Relaxed structures from a DFT study of these cases:
- HfCl4 adsorbed on a full inhibitor layer of acetic acid (bound by AcOH + OH* → C2H3O2* + H2O; 3.9 per nm²) on amorphous Ta2O5 with 4.7 OH per nm²
- the reaction [C2H3O2]H* + HfCl4 → [C2H3O2]HfCl3* + HCl at a full inhibitor layer of acetic acid (bound by AcOH + OH* → C2H3O2* + H2O; 3.9 per nm²) on amorphous Ta2O5 with 4.7 OH per nm²
- HfCl4 adsorbed on a full inhibitor layer of acetic acid (bound by AcOH + OH* → C2H3O2* + H2O; 3.9 per nm²), less one molecule per cell, on amorphous Ta2O5 with 4.7 OH per nm²
- the reaction [C2H3O2]* + HfCl4 → Cl* + [C2H3O2]HfCl3* at a full inhibitor layer of acetic acid (bound by AcOH + OH* → C2H3O2* + H2O; 3.9 per nm²), less one molecule per cell, on amorphous Ta2O5 with 4.7 OH per nm²
- the reaction O-H* + HfCl4 → O-HfCl3* + HCl at a full inhibitor layer of acetic acid (bound by AcOH + OH* → C2H3O2* + H2O; 3.9 per nm²), less one molecule per cell, on amorphous Ta2O5 with 4.7 OH per nm²

They can include metastable forms and reference structures, such as a clean host or a free molecule. Learned potentials proposed many of the starting structures, and made any amorphous part.

A slab (C10Cl3H21HfO71Ta24), relaxed in r2SCAN+rVV10 with the first 49 atoms held:
130
Lattice="11.1278 0 0 -0.443 11.4116 0 0 0 30" pbc="T T F"
H 3.724 9.519 6
H 2.882 7.387 6.176
O 2.842 9.295 6.318
O 2.924 6.495 6.567
H 0.595 9.244 6.573
H 1.854 0.684 7.546
O 0.745 9.534 7.479
H 6.773 5.905 7.679
O 9.882 7.999 7.74
O 7.698 6.181 7.752
O 4.599 10.291 7.785
O 2.536 0.328 8.125
O 4.84 5.154 8.054
Ta 2.679 9.712 8.248
Ta 3.183 6.081 8.387
O 7.596 0.341 8.471
O 9.711 10.951 8.577
H 5.228 4.593 8.747
O 1.61 5.16 8.701
O 10.525 2.332 8.774
O 10.202 5.142 8.752
Ta 9.133 6.652 8.841
O 3.209 7.957 8.753
Ta 5.841 0.005 9.033
O 1.934 2.64 8.963
Ta 10.502 9.309 9.037
O 4.866 1.625 9.154
Ta 9.224 1.087 9.33
Ta 0.371 3.85 9.551
O 7.918 2.576 9.663
O 1.227 9.525 9.707
Ta 3.028 1.444 9.814
O 8.508 8.423 9.819
O 3.427 10.754 9.916
O -0.254 7.551 10.129
O 3.652 5.793 10.381
O 8.093 5.995 10.474
O 5.946 4.169 10.618
O 5.814 10.594 10.649
Ta 7.89 4.029 10.814
O 9.86 3.814 10.904
O 9.649 0.663 11.041
O 5.704 8.032 10.97
O 10.435 9.963 11.014
O 1.763 1.004 11.234
O 3.557 2.826 11.165
O 1.224 3.877 11.188
Ta 7.494 7.897 11.373
O 2.809 8.551 11.393
Ta 4.335 4.61 11.553
Ta 0.832 8.459 11.57
Ta 4.324 9.614 11.632
Ta 0.263 0.027 12.178
O 7.654 9.482 12.403
O -0.067 2.04 12.521
O 8.002 3.561 12.581
O 1.194 6.889 12.596
O 3.655 11.096 12.605
Ta 1.948 2.73 12.717
O 1.019 9.984 12.691
O 2.908 4.665 12.934
O 5.402 5.435 12.922
O 9.981 5.482 12.928
Ta 10.063 3.604 12.964
O 10.009 8.28 12.981
O 7.664 6.873 13.064
O 4.912 8.956 13.366
O 1.628 0.891 13.666
O 3.558 2.334 13.698
O 0.778 3.93 13.806
O 9.95 11.056 13.761
Ta 8.682 9.723 13.967
Ta 1.835 5.848 14.124
Ta 9.698 6.833 14.246
Ta 3.415 0.465 14.281
Ta 6.552 5.84 14.354
O 3.009 7.222 14.591
O 9.365 3.082 14.655
O 5.351 0.801 14.868
O 7.554 10.884 14.942
O 3.007 10.004 14.971
O 0.19 6.474 15.055
Ta 4.26 8.619 15.115
O 6.439 4.092 15.197
O 8.392 5.637 15.185
O 8.871 8.363 15.237
O 5.664 7.082 15.315
O 2.414 4.928 15.73
Ta 6.56 0.132 16.009
Ta 8.078 3.531 15.96
H 0.273 0.913 16.085
O 2.855 0.914 16.105
O 5.459 9.791 16.123
H 3.983 3.073 16.308
O 7.639 1.806 16.417
H 1.338 8.632 16.431
C 2.568 4.529 16.994
C 2.098 0.488 17.112
C 0.705 1.045 17.081
C 3.782 3.675 17.189
O 9.745 4.033 17.197
O 3.78 8.063 17.208
H 0.745 2.123 17.262
H 4.633 4.343 17.343
H 1.036 7.129 17.325
C 1.36 8.172 17.416
H 0.087 0.573 17.841
O 7.723 4.467 17.819
O 5.872 0.539 17.875
O 1.799 4.866 17.865
C 2.729 8.14 17.964
O 2.087 11.159 17.969
H 3.672 3.061 18.079
C 8.98 4.565 18.069
H 0.705 8.693 18.11
Cl 7.204 8.132 18.258
O 4.841 10.109 18.939
C 4.884 11.35 18.872
H 9.194 6.316 19.177
O 2.939 8.131 19.205
H 10.575 5.176 19.315
C 9.494 5.267 19.257
Hf 5.089 8.076 19.328
Cl 4.962 5.743 19.581
H 3.681 0.732 19.876
H 5.111 1.799 19.903
C 4.769 0.77 19.969
H 9.004 4.876 20.15
H 5.032 0.32 20.927
Cl 5.532 8.594 21.559

A slab (C8Cl4H20HfO70Ta24), relaxed in r2SCAN+rVV10 with the first 49 atoms held:
127
Lattice="11.1278 0 0 -0.443 11.4116 0 0 0 27.5" pbc="T T F"
H 3.724 9.519 6
H 2.882 7.387 6.176
O 2.842 9.295 6.318
O 2.924 6.495 6.567
H 0.595 9.244 6.573
H 1.854 0.684 7.546
O 0.745 9.534 7.479
H 6.773 5.905 7.679
O 9.882 7.999 7.74
O 7.698 6.181 7.752
O 4.599 10.291 7.785
O 2.536 0.328 8.125
O 4.84 5.154 8.054
Ta 2.679 9.712 8.248
Ta 3.183 6.081 8.387
O 7.596 0.341 8.471
O 9.711 10.951 8.577
H 5.228 4.593 8.747
O 1.61 5.16 8.701
O 10.525 2.332 8.774
O 10.202 5.142 8.752
Ta 9.133 6.652 8.841
O 3.209 7.957 8.753
Ta 5.841 0.005 9.033
O 1.934 2.64 8.963
Ta 10.502 9.309 9.037
O 4.866 1.625 9.154
Ta 9.224 1.087 9.33
Ta 0.371 3.85 9.551
O 7.918 2.576 9.663
O 1.227 9.525 9.707
Ta 3.028 1.444 9.814
O 8.508 8.423 9.819
O 3.427 10.754 9.916
O -0.254 7.551 10.129
O 3.652 5.793 10.381
O 8.093 5.995 10.474
O 5.946 4.169 10.618
O 5.814 10.594 10.649
Ta 7.89 4.029 10.814
O 9.86 3.814 10.904
O 9.649 0.663 11.041
O 5.704 8.032 10.97
O 10.435 9.963 11.014
O 1.763 1.004 11.234
O 3.557 2.826 11.165
O 1.224 3.877 11.188
Ta 7.494 7.897 11.373
O 2.809 8.551 11.393
Ta 4.334 4.609 11.558
Ta 0.786 8.429 11.565
Ta 4.365 9.522 11.575
Ta 0.233 0.011 12.205
O 1.267 6.765 12.445
O 7.719 9.44 12.425
O -0.055 2.034 12.533
O 3.747 11.158 12.506
O 7.98 3.522 12.57
Ta 1.928 2.734 12.72
O 1.016 10.003 12.701
O 10.239 8.078 12.758
O 5.396 5.472 12.904
Ta 10.021 3.583 12.989
O 2.921 4.605 12.975
O 9.935 5.434 12.996
O 7.677 6.839 13.003
O 4.872 9.013 13.358
O 3.542 2.249 13.651
O 9.716 11.103 13.683
O 1.574 0.875 13.776
O 0.76 3.932 13.819
Ta 1.776 5.877 14.042
Ta 3.411 0.334 14.061
Ta 9.654 6.972 14.13
Ta 8.222 10.132 14.131
O 6.72 11.289 14.305
Ta 6.534 5.895 14.352
O 3.048 7.193 14.387
O 9.31 3.044 14.67
O 0.17 6.622 14.942
O 8.611 8.479 14.918
O 2.922 10.03 14.987
Ta 4.187 8.595 15.109
O 6.359 4.181 15.216
O 8.347 5.664 15.161
O 5.646 7.17 15.287
O 4.803 0.807 15.372
O 2.286 5.064 15.817
Ta 8.025 3.618 15.941
Ta 6.402 0.181 16.06
H 1.182 2.674 16.089
O 5.377 9.797 16.14
H 9.178 0.3 16.208
O 8.337 10.82 16.182
O 7.43 1.907 16.33
H 2.907 2.558 16.472
C 1.944 2.94 16.825
C 2.046 4.428 16.917
O 3.387 7.902 16.899
O 9.8 4.188 17.043
Cl -0.261 9.218 17.617
H 1.696 2.506 17.789
O 7.819 4.414 17.868
H 2.993 10.29 17.914
O 5.386 0.87 17.979
C 9.088 4.618 18.001
O 1.942 5.003 18.009
Cl 7.53 8.165 17.972
C 2.963 8.175 18.053
O 6.774 11.175 18.134
Cl 10.064 1.072 18.272
H 2.216 6.353 18.281
Hf 8.797 10.162 18.26
C 6.286 0.44 18.731
C 3.193 9.514 18.652
H 9.891 6.354 18.815
O 2.36 7.305 18.756
H 4.256 9.568 18.905
C 9.66 5.337 19.151
H 10.6 4.87 19.442
H 2.588 9.655 19.542
H 8.952 5.394 19.972
C 6.337 0.675 20.189
H 7.248 1.235 20.416
H 5.459 1.224 20.515
Cl 8.806 10.072 20.617
H 5.986 11.134 20.713

A slab (C8Cl4H20HfO70Ta24), relaxed in r2SCAN+rVV10 with the first 49 atoms held:
127
Lattice="11.1278 0 0 -0.443 11.4116 0 0 0 27.5" pbc="T T F"
H 3.724 9.519 6
H 2.882 7.387 6.176
O 2.842 9.295 6.318
O 2.924 6.495 6.567
H 0.595 9.244 6.573
H 1.854 0.684 7.546
O 0.745 9.534 7.479
H 6.773 5.905 7.679
O 9.882 7.999 7.74
O 7.698 6.181 7.752
O 4.599 10.291 7.785
O 2.536 0.328 8.125
O 4.84 5.154 8.054
Ta 2.679 9.712 8.248
Ta 3.183 6.081 8.387
O 7.596 0.341 8.471
O 9.711 10.951 8.577
H 5.228 4.593 8.747
O 1.61 5.16 8.701
O 10.525 2.332 8.774
O 10.202 5.142 8.752
Ta 9.133 6.652 8.841
O 3.209 7.957 8.753
Ta 5.841 0.005 9.033
O 1.934 2.64 8.963
Ta 10.502 9.309 9.037
O 4.866 1.625 9.154
Ta 9.224 1.087 9.33
Ta 0.371 3.85 9.551
O 7.918 2.576 9.663
O 1.227 9.525 9.707
Ta 3.028 1.444 9.814
O 8.508 8.423 9.819
O 3.427 10.754 9.916
O -0.254 7.551 10.129
O 3.652 5.793 10.381
O 8.093 5.995 10.474
O 5.946 4.169 10.618
O 5.814 10.594 10.649
Ta 7.89 4.029 10.814
O 9.86 3.814 10.904
O 9.649 0.663 11.041
O 5.704 8.032 10.97
O 10.435 9.963 11.014
O 1.763 1.004 11.234
O 3.557 2.826 11.165
O 1.224 3.877 11.188
Ta 7.494 7.897 11.373
O 2.809 8.551 11.393
Ta 4.333 4.613 11.556
Ta 0.786 8.444 11.558
Ta 4.367 9.52 11.563
Ta 0.226 0.012 12.227
O 1.288 6.768 12.442
O 7.711 9.397 12.466
O 3.78 11.144 12.508
O -0.06 2.034 12.551
O 7.991 3.492 12.565
Ta 1.933 2.718 12.72
O 1.008 9.997 12.705
O 10.26 8.059 12.759
O 5.379 5.531 12.873
Ta 10.011 3.582 12.994
O 2.918 4.604 12.963
O 9.936 5.424 12.989
O 7.696 6.823 13.007
O 4.86 8.962 13.352
O 3.553 2.264 13.661
O 9.701 11.108 13.686
O 1.604 0.881 13.763
O 0.766 3.926 13.832
Ta 1.738 5.853 14.013
Ta 3.474 0.35 14.07
Ta 9.641 6.974 14.127
Ta 8.201 10.155 14.18
Ta 6.532 5.9 14.328
O 6.682 11.272 14.287
O 2.979 7.165 14.509
O 9.283 3.142 14.716
O 0.152 6.577 14.948
O 6.356 4.105 15.042
O 8.671 8.476 14.951
O 2.889 10.003 14.97
Ta 4.14 8.597 15.071
O 8.319 5.677 15.198
O 4.875 0.736 15.305
O 5.63 7.137 15.297
O 2.408 4.933 15.755
Ta 7.936 3.609 15.936
Ta 6.481 0.127 16.148
O 8.023 10.748 16.136
H 4.073 3.137 16.231
O 5.344 9.716 16.192
O 7.324 1.943 16.406
C 2.178 4.047 16.629
H 8.46 10.445 16.938
Cl 10.612 1.449 17.045
H 2.859 2.069 17.01
C 3.265 3.08 16.955
O 3.544 7.841 17.016
O 1.072 3.998 17.227
H 5.537 8.844 17.514
O 9.2 4.252 17.62
O 7.098 4.738 17.604
O 5.214 0.751 17.866
H 3.644 3.288 17.959
C 4.215 7.617 18.042
C 8.211 4.91 18.165
O 6.625 11.116 18.189
O 5.35 8.205 18.28
C 6.047 0.287 18.697
Hf -0.076 3.092 18.742
H 4.29 5.685 18.814
H 2.698 6.447 18.967
C 3.769 6.62 19.043
H 9.21 6.491 19.132
C 8.368 5.822 19.308
H 7.443 6.374 19.452
Cl 1.631 1.885 19.797
Cl 0.377 5.158 19.906
H 4.054 6.918 20.05
Cl 9.206 2.441 20.14
C 5.887 0.417 20.162
H 8.618 5.241 20.198
H 4.897 0.79 20.41
H 6.653 1.107 20.524
H 5.633 10.867 20.639

A slab (C8Cl4H20HfO70Ta24), relaxed in r2SCAN+rVV10 with the first 49 atoms held:
127
Lattice="11.1278 0 0 -0.443 11.4116 0 0 0 27.5" pbc="T T F"
H 3.724 9.519 6
H 2.882 7.387 6.176
O 2.842 9.295 6.318
O 2.924 6.495 6.567
H 0.595 9.244 6.573
H 1.854 0.684 7.546
O 0.745 9.534 7.479
H 6.773 5.905 7.679
O 9.882 7.999 7.74
O 7.698 6.181 7.752
O 4.599 10.291 7.785
O 2.536 0.328 8.125
O 4.84 5.154 8.054
Ta 2.679 9.712 8.248
Ta 3.183 6.081 8.387
O 7.596 0.341 8.471
O 9.711 10.951 8.577
H 5.228 4.593 8.747
O 1.61 5.16 8.701
O 10.525 2.332 8.774
O 10.202 5.142 8.752
Ta 9.133 6.652 8.841
O 3.209 7.957 8.753
Ta 5.841 0.005 9.033
O 1.934 2.64 8.963
Ta 10.502 9.309 9.037
O 4.866 1.625 9.154
Ta 9.224 1.087 9.33
Ta 0.371 3.85 9.551
O 7.918 2.576 9.663
O 1.227 9.525 9.707
Ta 3.028 1.444 9.814
O 8.508 8.423 9.819
O 3.427 10.754 9.916
O -0.254 7.551 10.129
O 3.652 5.793 10.381
O 8.093 5.995 10.474
O 5.946 4.169 10.618
O 5.814 10.594 10.649
Ta 7.89 4.029 10.814
O 9.86 3.814 10.904
O 9.649 0.663 11.041
O 5.704 8.032 10.97
O 10.435 9.963 11.014
O 1.763 1.004 11.234
O 3.557 2.826 11.165
O 1.224 3.877 11.188
Ta 7.494 7.897 11.373
O 2.809 8.551 11.393
Ta 4.333 4.613 11.556
Ta 0.787 8.444 11.558
Ta 4.366 9.521 11.565
Ta 0.227 0.011 12.226
O 1.289 6.767 12.442
O 7.712 9.397 12.466
O 3.779 11.144 12.508
O -0.061 2.034 12.551
O 7.991 3.491 12.564
Ta 1.933 2.717 12.722
O 1.009 9.997 12.704
O 10.262 8.059 12.76
O 5.38 5.531 12.873
Ta 10.011 3.583 12.994
O 2.919 4.603 12.963
O 9.937 5.424 12.987
O 7.696 6.823 13.005
O 4.858 8.962 13.353
O 3.552 2.263 13.662
O 9.701 11.107 13.687
O 1.604 0.88 13.763
O 0.766 3.926 13.832
Ta 1.739 5.852 14.013
Ta 3.472 0.349 14.072
Ta 9.644 6.974 14.128
Ta 8.202 10.155 14.18
Ta 6.533 5.901 14.327
O 6.683 11.273 14.286
O 2.979 7.164 14.509
O 9.285 3.148 14.718
O 0.154 6.576 14.948
O 6.358 4.107 15.041
O 8.672 8.475 14.95
O 2.888 10.003 14.972
Ta 4.14 8.596 15.072
O 8.319 5.68 15.198
O 4.874 0.735 15.306
O 5.632 7.14 15.295
O 2.412 4.928 15.751
Ta 7.936 3.611 15.937
Ta 6.482 0.129 16.147
O 8.022 10.744 16.135
H 4.09 3.148 16.242
O 5.342 9.718 16.193
O 7.325 1.943 16.401
C 2.186 4.045 16.63
H 8.456 10.436 16.937
H 2.888 2.077 17.034
C 3.282 3.092 16.967
O 3.552 7.832 17.017
Cl 10.601 1.451 17.062
O 1.077 3.988 17.223
H 5.539 8.847 17.505
O 9.192 4.249 17.63
O 7.09 4.732 17.606
O 5.218 0.758 17.867
H 3.66 3.316 17.968
C 4.228 7.615 18.043
C 8.199 4.899 18.177
O 6.63 11.123 18.186
O 5.36 8.209 18.275
C 6.053 0.294 18.697
Hf -0.071 3.101 18.748
H 4.338 5.696 18.849
H 2.724 6.423 18.963
H 9.159 6.505 19.139
C 3.789 6.622 19.051
C 8.348 5.802 19.329
H 7.408 6.319 19.503
Cl 1.641 1.904 19.805
Cl 0.373 5.184 19.884
H 4.05 6.943 20.058
C 5.894 0.419 20.163
Cl 9.226 2.446 20.163
H 8.645 5.224 20.206
H 4.923 0.837 20.412
H 6.695 1.061 20.537
H 5.586 10.853 20.627

A slab (C8H20O70Ta24), relaxed in r2SCAN+rVV10 with the first 49 atoms held:
122
Lattice="11.1278 0 0 -0.443 11.4116 0 0 0 27.5" pbc="T T F"
H 3.724 9.519 6
H 2.882 7.387 6.176
O 2.842 9.295 6.318
O 2.924 6.495 6.567
H 0.595 9.244 6.573
H 1.854 0.684 7.546
O 0.745 9.534 7.479
H 6.773 5.905 7.679
O 9.882 7.999 7.74
O 7.698 6.181 7.752
O 4.599 10.291 7.785
O 2.536 0.328 8.125
O 4.84 5.154 8.054
Ta 2.679 9.712 8.248
Ta 3.183 6.081 8.387
O 7.596 0.341 8.471
O 9.711 10.951 8.577
H 5.228 4.593 8.747
O 1.61 5.16 8.701
O 10.525 2.332 8.774
O 10.202 5.142 8.752
Ta 9.133 6.652 8.841
O 3.209 7.957 8.753
Ta 5.841 0.005 9.033
O 1.934 2.64 8.963
Ta 10.502 9.309 9.037
O 4.866 1.625 9.154
Ta 9.224 1.087 9.33
Ta 0.371 3.85 9.551
O 7.918 2.576 9.663
O 1.227 9.525 9.707
Ta 3.028 1.444 9.814
O 8.508 8.423 9.819
O 3.427 10.754 9.916
O -0.254 7.551 10.129
O 3.652 5.793 10.381
O 8.093 5.995 10.474
O 5.946 4.169 10.618
O 5.814 10.594 10.649
Ta 7.89 4.029 10.814
O 9.86 3.814 10.904
O 9.649 0.663 11.041
O 5.704 8.032 10.97
O 10.435 9.963 11.014
O 1.763 1.004 11.234
O 3.557 2.826 11.165
O 1.224 3.877 11.188
Ta 7.494 7.897 11.373
O 2.809 8.551 11.393
Ta 4.328 4.611 11.561
Ta 0.783 8.417 11.572
Ta 4.362 9.524 11.554
Ta 0.241 -0.001 12.215
O -0.05 2.025 12.545
O 1.282 6.788 12.492
O 7.7 9.406 12.465
O 3.777 11.155 12.498
O 7.975 3.504 12.564
Ta 1.93 2.731 12.723
O 10.223 8.059 12.734
O 1.007 9.987 12.71
O 5.379 5.498 12.902
Ta 10.011 3.568 12.981
O 2.91 4.617 12.973
O 9.931 5.411 12.992
O 7.677 6.824 13.007
O 4.878 8.993 13.346
O 3.567 2.281 13.645
O 9.724 11.098 13.691
O 1.621 0.887 13.773
O 0.749 3.923 13.824
Ta 3.493 0.378 14.063
Ta 1.758 5.846 14.091
Ta 9.635 6.97 14.11
Ta 8.218 10.156 14.165
O 6.739 11.338 14.281
Ta 6.518 5.902 14.352
O 3.018 7.192 14.494
O 9.262 3.037 14.666
O 0.136 6.605 14.949
O 8.669 8.476 14.952
O 2.919 10.041 14.983
Ta 4.158 8.619 15.057
O 6.317 4.181 15.198
O 8.335 5.648 15.17
O 4.91 0.782 15.294
O 5.651 7.175 15.308
O 2.248 5.014 15.814
Ta 7.985 3.614 15.919
Ta 6.509 0.167 16.113
O 8.071 10.74 16.14
H 1.534 2.436 16.185
O 5.393 9.752 16.171
O 7.372 1.948 16.44
H 3.251 2.732 16.478
C 2.247 2.901 16.874
C 1.953 4.373 16.933
H 8.346 10.201 16.887
O 3.545 7.921 17.024
O 9.672 3.97 17.182
H 5.51 8.978 17.497
O 7.706 4.613 17.812
O 5.184 0.693 17.873
H 2.144 2.448 17.857
O 1.501 4.935 17.911
C 8.968 4.608 18.029
C 4.175 7.793 18.091
O 6.652 11.151 18.187
O 5.297 8.406 18.321
C 6.026 0.227 18.685
H 10.007 6.264 18.735
H 2.643 6.643 19.004
C 9.594 5.34 19.149
H 4.266 5.97 19.098
C 3.686 6.896 19.165
H 10.445 4.776 19.526
H 8.868 5.576 19.922
H 3.874 7.333 20.144
C 5.807 0.219 20.157
H 4.875 0.716 20.411
H 5.345 10.594 20.499
H 6.647 0.708 20.65

A slab (C8Cl4H20HfO70Ta24), relaxed in r2SCAN+rVV10 with the first 49 atoms held:
127
Lattice="11.1278 0 0 -0.443 11.4116 0 0 0 27.5" pbc="T T F"
H 3.724 9.519 6
H 2.882 7.387 6.176
O 2.842 9.295 6.318
O 2.924 6.495 6.567
H 0.595 9.244 6.573
H 1.854 0.684 7.546
O 0.745 9.534 7.479
H 6.773 5.905 7.679
O 9.882 7.999 7.74
O 7.698 6.181 7.752
O 4.599 10.291 7.785
O 2.536 0.328 8.125
O 4.84 5.154 8.054
Ta 2.679 9.712 8.248
Ta 3.183 6.081 8.387
O 7.596 0.341 8.471
O 9.711 10.951 8.577
H 5.228 4.593 8.747
O 1.61 5.16 8.701
O 10.525 2.332 8.774
O 10.202 5.142 8.752
Ta 9.133 6.652 8.841
O 3.209 7.957 8.753
Ta 5.841 0.005 9.033
O 1.934 2.64 8.963
Ta 10.502 9.309 9.037
O 4.866 1.625 9.154
Ta 9.224 1.087 9.33
Ta 0.371 3.85 9.551
O 7.918 2.576 9.663
O 1.227 9.525 9.707
Ta 3.028 1.444 9.814
O 8.508 8.423 9.819
O 3.427 10.754 9.916
O -0.254 7.551 10.129
O 3.652 5.793 10.381
O 8.093 5.995 10.474
O 5.946 4.169 10.618
O 5.814 10.594 10.649
Ta 7.89 4.029 10.814
O 9.86 3.814 10.904
O 9.649 0.663 11.041
O 5.704 8.032 10.97
O 10.435 9.963 11.014
O 1.763 1.004 11.234
O 3.557 2.826 11.165
O 1.224 3.877 11.188
Ta 7.494 7.897 11.373
O 2.809 8.551 11.393
Ta 4.335 4.611 11.557
Ta 0.8 8.444 11.552
Ta 4.379 9.506 11.589
Ta 0.23 0.011 12.199
O 1.289 6.757 12.431
O -0.059 2.033 12.546
O 7.714 9.408 12.454
O 3.772 11.179 12.476
O 7.988 3.511 12.57
Ta 1.925 2.741 12.718
O 1.03 10.015 12.684
O 10.278 8.076 12.764
O 5.384 5.505 12.894
Ta 10.018 3.586 12.993
O 2.924 4.604 12.98
O 9.946 5.431 12.977
O 7.695 6.812 12.987
O 4.833 8.999 13.362
O 3.529 2.258 13.642
O 9.745 11.08 13.695
O 1.573 0.875 13.799
O 0.767 3.93 13.838
Ta 3.461 0.329 14.041
Ta 1.764 5.889 14.014
Ta 9.655 6.972 14.114
Ta 8.225 10.157 14.168
O 6.739 11.364 14.195
Ta 6.531 5.916 14.339
O 3.032 7.173 14.43
O 9.302 3.086 14.692
O 0.17 6.599 14.935
O 8.592 8.437 14.883
O 2.908 10.045 14.969
O 6.326 4.188 15.161
O 8.341 5.656 15.168
Ta 4.171 8.603 15.171
O 4.88 0.8 15.264
H 0.719 0.945 15.308
O 5.639 7.172 15.299
H 4.055 3.164 15.747
Ta 7.986 3.641 15.926
O 2.316 5.08 15.879
Ta 6.499 0.185 15.983
O 5.402 9.811 16.092
O 8.088 10.656 16.129
O 7.38 1.95 16.378
Cl 0.375 0.985 16.583
C 3.575 3.241 16.719
H 2.808 2.461 16.779
C 2.894 4.549 16.857
O 3.398 8.07 16.929
O 9.545 4.069 17.303
H 1.777 10.17 17.387
H 4.285 3.082 17.525
Cl 10.373 8.579 17.46
O 7.505 4.586 17.796
O 5.228 0.694 17.917
C 2.576 8.286 17.914
Hf 8.502 9.926 17.915
O 2.91 5.076 18.023
C 8.739 4.63 18.124
H 2.497 6.047 18.117
O 6.725 11.212 18.09
C 2.279 9.71 18.24
H 3.211 10.258 18.379
O 2.078 7.349 18.542
C 6.088 0.224 18.676
Cl 7.126 8.22 18.756
H 9.661 6.267 19.024
H 1.641 9.781 19.116
C 9.228 5.311 19.338
Cl 9.433 11.278 19.601
H 10.026 4.726 19.792
H 8.415 5.502 20.032
C 5.961 0.095 20.144
H 5.516 10.442 20.394
H 5.049 0.569 20.494
H 6.84 0.53 20.622

A slab (C8Cl3H19HfO70Ta24), relaxed in r2SCAN+rVV10 with the first 49 atoms held:
125
Lattice="11.1278 0 0 -0.443 11.4116 0 0 0 27.5" pbc="T T F"
H 3.724 9.519 6
H 2.882 7.387 6.176
O 2.842 9.295 6.318
O 2.924 6.495 6.567
H 0.595 9.244 6.573
H 1.854 0.684 7.546
O 0.745 9.534 7.479
H 6.773 5.905 7.679
O 9.882 7.999 7.74
O 7.698 6.181 7.752
O 4.599 10.291 7.785
O 2.536 0.328 8.125
O 4.84 5.154 8.054
Ta 2.679 9.712 8.248
Ta 3.183 6.081 8.387
O 7.596 0.341 8.471
O 9.711 10.951 8.577
H 5.228 4.593 8.747
O 1.61 5.16 8.701
O 10.525 2.332 8.774
O 10.202 5.142 8.752
Ta 9.133 6.652 8.841
O 3.209 7.957 8.753
Ta 5.841 0.005 9.033
O 1.934 2.64 8.963
Ta 10.502 9.309 9.037
O 4.866 1.625 9.154
Ta 9.224 1.087 9.33
Ta 0.371 3.85 9.551
O 7.918 2.576 9.663
O 1.227 9.525 9.707
Ta 3.028 1.444 9.814
O 8.508 8.423 9.819
O 3.427 10.754 9.916
O -0.254 7.551 10.129
O 3.652 5.793 10.381
O 8.093 5.995 10.474
O 5.946 4.169 10.618
O 5.814 10.594 10.649
Ta 7.89 4.029 10.814
O 9.86 3.814 10.904
O 9.649 0.663 11.041
O 5.704 8.032 10.97
O 10.435 9.963 11.014
O 1.763 1.004 11.234
O 3.557 2.826 11.165
O 1.224 3.877 11.188
Ta 7.494 7.897 11.373
O 2.809 8.551 11.393
Ta 0.797 8.453 11.547
Ta 4.336 4.61 11.557
Ta 4.376 9.51 11.595
Ta 0.227 0.016 12.212
O 1.278 6.755 12.415
O -0.057 2.034 12.531
O 7.712 9.407 12.456
O 3.754 11.162 12.499
O 7.983 3.525 12.572
Ta 1.932 2.722 12.718
O 10.27 8.07 12.75
O 1.019 10.009 12.699
O 5.394 5.489 12.896
Ta 10.022 3.582 12.984
O 2.927 4.597 12.979
O 9.955 5.428 12.99
O 7.699 6.824 13.001
O 4.833 8.984 13.367
O 3.532 2.247 13.659
O 9.705 11.102 13.679
O 1.571 0.875 13.772
O 0.767 3.924 13.83
Ta 1.759 5.883 13.985
Ta 3.419 0.319 14.057
Ta 9.66 6.981 14.114
Ta 8.208 10.16 14.168
O 6.665 11.307 14.198
Ta 6.539 5.902 14.342
O 3.049 7.136 14.409
O 9.303 3.044 14.668
O 0.175 6.616 14.939
O 8.654 8.474 14.923
O 2.912 10.015 14.985
O 6.344 4.184 15.195
O 8.352 5.653 15.168
Ta 4.165 8.579 15.164
O 4.819 0.791 15.328
O 5.665 7.174 15.295
Ta 8.009 3.62 15.919
O 2.251 5.036 15.872
Ta 6.451 0.167 15.992
H 1.124 2.608 16.037
O 5.384 9.794 16.129
O 8.101 10.774 16.1
O 7.401 1.929 16.357
H 2.831 2.485 16.478
C 1.86 2.871 16.801
C 1.963 4.352 16.877
O 3.405 7.953 16.91
Cl -0.052 10.309 17.046
O 9.765 4.057 17.116
H 1.58 2.44 17.758
O 7.774 4.445 17.86
H 2.861 10.309 17.892
Hf 8.901 10.678 17.868
O 5.326 0.806 17.952
O 1.782 4.888 18.03
C 2.737 8.181 17.996
C 9.042 4.516 18.055
H 1.908 5.927 18.055
O 6.773 11.209 18.124
O 2.003 7.333 18.507
C 2.953 9.517 18.635
C 6.222 0.4 18.706
H 10.011 6.11 18.997
H 3.982 9.541 19.004
Cl 9.795 1.225 19.125
Cl 8.541 8.725 19.111
C 9.625 5.122 19.268
H 2.258 9.673 19.454
H 10.474 4.525 19.598
H 8.878 5.234 20.047
C 6.23 0.561 20.178
H 7.075 1.199 20.447
H 5.3 1.002 20.522
H 5.959 11.004 20.65
